Relaxed surfaces of InRuO4 (P2/c)

Miller indices refer to the conventional cell with roughly a = 4.7 Å, b = 5.7 Å, c = 5.1 Å, beta = 92.0°. A slab's termination, or an adsorbate's site, needn't be the most stable one. Unless it was free, the lattice is the bulk crystal's, which may come from another functional.

A (010) slab (4 In, 16 O and 4 Ru atoms), relaxed in r2SCAN:
24
Lattice="4.6881 0 0 -0.2567 5.1907 0 0 0 24.4754" pbc="T T F"
O 3.447 2.965 7.193
O 0.856 4.821 7.193
In 2.28 1.298 7.689
Ru -0.193 3.893 8.437
O 3.64 0.269 8.824
O 0.92 2.326 8.824
O 3.525 2.883 9.938
O 0.778 4.903 9.938
Ru -0.064 1.298 10.28
In 2.151 3.893 11.221
O 3.475 0.526 11.543
O 1.084 2.069 11.543
O 3.347 3.122 12.932
O 0.956 4.664 12.932
In 2.28 1.298 13.255
Ru -0.193 3.893 14.195
O 3.654 0.288 14.537
O 0.906 2.307 14.537
O 3.511 2.864 15.651
O 0.792 4.922 15.651
Ru -0.064 1.298 16.038
In 2.151 3.893 16.786
O 3.575 0.369 17.282
O 0.985 2.226 17.282
